Relaxed structures from a DFT study of InBr3 adsorbed on α-cristobalite SiO2(101) with 4.9 single silanols per nm²

They can include metastable forms and reference structures, such as a clean host or a free molecule. Learned potentials proposed many of the starting structures, and made any amorphous part.

A slab (Br3H16InO64Si32), relaxed in r2SCAN+rVV10 with the first 40 atoms held:
116
Lattice="12.8567 0 0 -2.0524 12.6918 0 0 0 29" pbc="T T F"
H 7.08 2.814 5
H 3.353 5.987 5
H -0.375 9.16 5
H 8.755 12.333 5
H 1.73 0.184 5.474
H 10.859 3.357 5.474
H 7.132 6.53 5.474
H 3.405 9.703 5.474
O 5.86 1.102 6.332
O 2.133 4.275 6.332
O 11.262 7.448 6.332
O 7.535 10.621 6.332
Si 6.589 2.542 6.355
Si 2.862 5.715 6.355
Si -0.866 8.888 6.355
Si 8.264 12.061 6.355
Si 2.254 0.294 6.843
O 9.267 0.518 6.773
Si 11.383 3.467 6.843
O 5.539 3.691 6.773
Si 7.656 6.64 6.843
O 1.812 6.864 6.773
Si 3.929 9.813 6.843
O 10.941 10.037 6.773
O 0 2.816 6.898
O 9.129 5.989 6.898
O 5.402 9.162 6.898
O 1.675 12.335 6.898
Si 5.232 0.017 7.345
O 2.383 1.84 7.29
Si 1.505 3.19 7.345
O 11.512 5.013 7.29
Si 10.634 6.363 7.345
O 7.785 8.186 7.29
Si 6.907 9.536 7.345
O 4.058 11.358 7.29
O 7.806 2.577 7.414
O 4.078 5.75 7.414
O 0.351 8.923 7.414
O 9.48 12.096 7.414
Si 9.107 1.719 7.853
O 10.408 2.675 7.865
Si 5.379 4.895 7.857
O 6.682 5.848 7.862
Si 1.649 8.066 7.853
O 2.954 9.019 7.864
Si 10.775 11.236 7.851
O -0.775 12.188 7.864
O 5.23 0.628 8.844
O 1.523 3.825 8.825
O 10.655 7.002 8.824
O 6.97 10.187 8.813
O 10.535 10.651 9.335
O 8.923 1.148 9.356
O 5.196 4.362 9.373
O 1.452 7.506 9.356
O 0.102 2.133 10.248
O 9.237 5.307 10.24
O 5.497 8.48 10.162
Si 6.284 9.894 10.23
Si 4.572 0.392 10.301
Si 0.864 3.563 10.271
Si 9.997 6.738 10.268
O 1.691 11.694 10.28
O 5.235 11.085 10.542
O -0.165 4.761 10.612
O 8.959 7.926 10.612
O 3.618 1.634 10.676
Si 9.413 1.34 10.89
Si 5.673 4.563 10.911
Si 1.925 7.703 10.893
Si 11.041 10.824 10.862
O -0.353 10.167 11.025
O 10.884 0.737 11.13
O 7.143 3.95 11.143
O 3.412 7.114 11.107
O 9.494 2.895 11.303
O 5.785 6.126 11.328
Si 4.951 7.504 11.343
O 2.029 9.26 11.311
O -1.665 12.384 11.251
O 5.764 0.344 11.405
Si 12.44 1.086 11.381
O 2.027 3.599 11.39
Si 8.695 4.294 11.393
O 11.162 6.77 11.388
O 7.412 9.92 11.382
Si 1.157 10.623 11.38
Si 5.057 12.21 11.678
O 8.364 0.511 11.817
Si 3.359 2.779 11.799
Si -0.383 5.895 11.751
O 0.898 6.88 11.833
Si 8.73 9.053 11.756
O 10 10.05 11.83
O 4.625 3.784 11.858
O -0.188 1.752 12.846
O 8.923 4.998 12.844
O 5.151 8.326 12.752
O 1.307 11.362 12.806
H 4.911 10.36 12.976
O 4.894 11.332 13.092
H 0.7 1.672 13.22
O 2.993 2.148 13.243
H 9.819 4.935 13.205
O -0.746 5.197 13.175
H 6.016 8.222 13.176
O 8.361 8.345 13.171
H 8.726 7.471 13.349
H -0.304 4.373 13.405
H 1.502 10.877 13.62
H 3.689 1.702 13.745
Br 5.978 1.579 14.797
In 4.516 11.898 15.218
Br 2.657 10.306 15.674
Br 6.695 11.351 16.198

A slab (Br3H16InO64Si32), relaxed in r2SCAN+rVV10 with the first 40 atoms held:
116
Lattice="12.8567 0 0 -2.0524 12.6918 0 0 0 29" pbc="T T F"
H 7.08 2.814 5
H 3.353 5.987 5
H -0.375 9.16 5
H 8.755 12.333 5
H 1.73 0.184 5.474
H 10.859 3.357 5.474
H 7.132 6.53 5.474
H 3.405 9.703 5.474
O 5.86 1.102 6.332
O 2.133 4.275 6.332
O 11.262 7.448 6.332
O 7.535 10.621 6.332
Si 6.589 2.542 6.355
Si 2.862 5.715 6.355
Si -0.866 8.888 6.355
Si 8.264 12.061 6.355
Si 2.254 0.294 6.843
O 9.267 0.518 6.773
Si 11.383 3.467 6.843
O 5.539 3.691 6.773
Si 7.656 6.64 6.843
O 1.812 6.864 6.773
Si 3.929 9.813 6.843
O 10.941 10.037 6.773
O 0 2.816 6.898
O 9.129 5.989 6.898
O 5.402 9.162 6.898
O 1.675 12.335 6.898
Si 5.232 0.017 7.345
O 2.383 1.84 7.29
Si 1.505 3.19 7.345
O 11.512 5.013 7.29
Si 10.634 6.363 7.345
O 7.785 8.186 7.29
Si 6.907 9.536 7.345
O 4.058 11.358 7.29
O 7.806 2.577 7.414
O 4.078 5.75 7.414
O 0.351 8.923 7.414
O 9.48 12.096 7.414
Si 5.38 4.893 7.85
Si 1.65 8.062 7.847
Si 10.784 11.241 7.849
Si 9.1 1.716 7.851
O 10.407 2.667 7.865
O 6.679 5.851 7.861
O 2.948 9.024 7.866
O -0.772 12.197 7.864
O 5.218 0.667 8.82
O 1.545 3.818 8.831
O 10.631 7.001 8.83
O 6.94 10.181 8.823
O 8.863 1.119 9.334
O 5.209 4.314 9.344
O 1.452 7.461 9.333
O 10.64 10.673 9.356
O 5.467 8.525 10.22
Si 4.605 0.48 10.293
O 0.052 2.206 10.255
Si 0.882 3.596 10.282
O 9.256 5.34 10.32
Si 10.012 6.77 10.304
Si 6.268 9.929 10.265
O 1.793 11.732 10.352
O -0.122 4.818 10.598
O 5.252 11.14 10.599
O 3.581 1.664 10.655
O 9.006 7.981 10.67
Si 9.399 1.306 10.851
Si 5.716 4.538 10.867
Si 1.971 7.651 10.853
Si -1.765 10.913 10.89
O 10.871 0.656 10.985
O 7.173 3.893 11.099
O 3.446 7.048 11.06
O 9.545 2.866 11.221
O 5.86 6.11 11.218
O 2.087 9.234 11.189
O -0.293 10.298 11.194
Si 12.375 1.128 11.333
Si 4.982 7.454 11.341
O -1.635 12.476 11.27
O 5.816 0.511 11.355
O 2.023 3.592 11.426
Si 8.718 4.248 11.401
O 11.211 6.818 11.39
O 7.414 9.922 11.403
Si 1.269 10.598 11.358
Si 5.026 12.275 11.733
Si 3.389 2.802 11.811
O 4.642 3.817 11.824
Si -0.349 5.928 11.758
O 0.946 6.897 11.841
Si 8.774 9.135 11.789
O 10.024 10.161 11.828
O 8.394 0.515 11.851
O 12.511 1.849 12.786
O 5.144 8.131 12.813
O 8.887 4.821 12.904
O 1.565 11.138 12.919
H 2.511 11.328 13.113
O 4.536 11.566 13.122
H 9.786 4.924 13.239
O -0.708 5.206 13.169
O 3.326 2.171 13.289
H 5.969 7.964 13.281
O 8.499 8.526 13.265
H -0.29 4.359 13.357
H 4.964 10.754 13.415
H 12.631 1.269 13.549
H 2.567 1.664 13.596
H 9.259 8.346 13.826
Br -0.801 8.652 14.428
In 0.521 10.693 14.856
Br 1.225 0.084 15.173
Br 2.59 10.538 16.169

A slab (Br3H16InO64Si32), relaxed in r2SCAN+rVV10 with the first 40 atoms held:
116
Lattice="12.8567 0 0 -2.0524 12.6918 0 0 0 29" pbc="T T F"
H 7.08 2.814 5
H 3.353 5.987 5
H -0.375 9.16 5
H 8.755 12.333 5
H 1.73 0.184 5.474
H 10.859 3.357 5.474
H 7.132 6.53 5.474
H 3.405 9.703 5.474
O 5.86 1.102 6.332
O 2.133 4.275 6.332
O 11.262 7.448 6.332
O 7.535 10.621 6.332
Si 6.589 2.542 6.355
Si 2.862 5.715 6.355
Si -0.866 8.888 6.355
Si 8.264 12.061 6.355
Si 2.254 0.294 6.843
O 9.267 0.518 6.773
Si 11.383 3.467 6.843
O 5.539 3.691 6.773
Si 7.656 6.64 6.843
O 1.812 6.864 6.773
Si 3.929 9.813 6.843
O 10.941 10.037 6.773
O 0 2.816 6.898
O 9.129 5.989 6.898
O 5.402 9.162 6.898
O 1.675 12.335 6.898
Si 5.232 0.017 7.345
O 2.383 1.84 7.29
Si 1.505 3.19 7.345
O 11.512 5.013 7.29
Si 10.634 6.363 7.345
O 7.785 8.186 7.29
Si 6.907 9.536 7.345
O 4.058 11.358 7.29
O 7.806 2.577 7.414
O 4.078 5.75 7.414
O 0.351 8.923 7.414
O 9.48 12.096 7.414
Si 9.105 1.716 7.847
Si 5.382 4.895 7.848
Si 10.782 11.239 7.85
O 10.403 2.678 7.866
O 6.683 5.851 7.864
Si 1.645 8.062 7.851
O 2.953 9.013 7.865
O -0.775 12.197 7.861
O 5.232 0.654 8.83
O 1.538 3.833 8.824
O 10.62 7.014 8.819
O 6.949 10.165 8.83
O 8.906 1.114 9.333
O 1.409 7.466 9.334
O 10.61 10.658 9.343
O 5.238 4.326 9.355
O 0.069 2.176 10.223
Si 4.612 0.422 10.304
Si 0.869 3.581 10.267
O 9.255 5.381 10.35
Si 10.01 6.823 10.293
O 5.459 8.547 10.251
Si 6.287 9.94 10.281
O 1.804 11.683 10.317
O -0.148 4.791 10.604
O 5.279 11.159 10.599
O 3.605 1.633 10.669
O 8.983 8.004 10.656
Si 1.947 7.651 10.85
Si 9.427 1.302 10.852
Si 5.692 4.564 10.889
Si -1.737 10.88 10.866
O 3.419 7.001 10.981
O 10.902 0.697 11.056
O -0.279 10.235 11.093
O 9.544 2.884 11.192
O 7.165 3.951 11.189
O 2.094 9.212 11.222
O -1.593 12.451 11.217
Si 12.437 1.103 11.342
O 5.821 6.128 11.27
Si 4.923 7.472 11.33
O 5.81 0.468 11.391
O 2.017 3.574 11.404
Si 8.727 4.249 11.357
O 11.222 6.857 11.353
O 7.428 9.935 11.425
Si 1.265 10.592 11.398
Si -0.372 5.929 11.735
O 8.402 0.545 11.839
Si 3.376 2.785 11.789
O 4.628 3.809 11.828
Si 8.793 9.144 11.811
O 10.047 10.156 11.823
Si 5.054 12.269 11.758
O 0.944 6.86 11.851
O -0.26 1.775 12.815
O 5.06 8.194 12.782
O 9.02 4.792 12.918
O 1.431 11.169 12.9
H 9.966 4.985 13.113
O 11.994 5.226 13.126
H 2.329 11.273 13.236
O 4.696 11.547 13.169
H 0.563 1.603 13.285
O 3.104 2.174 13.264
O 8.728 8.512 13.289
H -0.433 4.418 13.426
H 5.11 10.697 13.352
H 5.178 7.614 13.545
H 7.966 8.009 13.595
H 3.866 1.993 13.823
Br 6.667 2.3 14.428
In 7.978 4.348 14.855
Br 6.622 6.428 15.17
Br 10.046 4.206 16.17
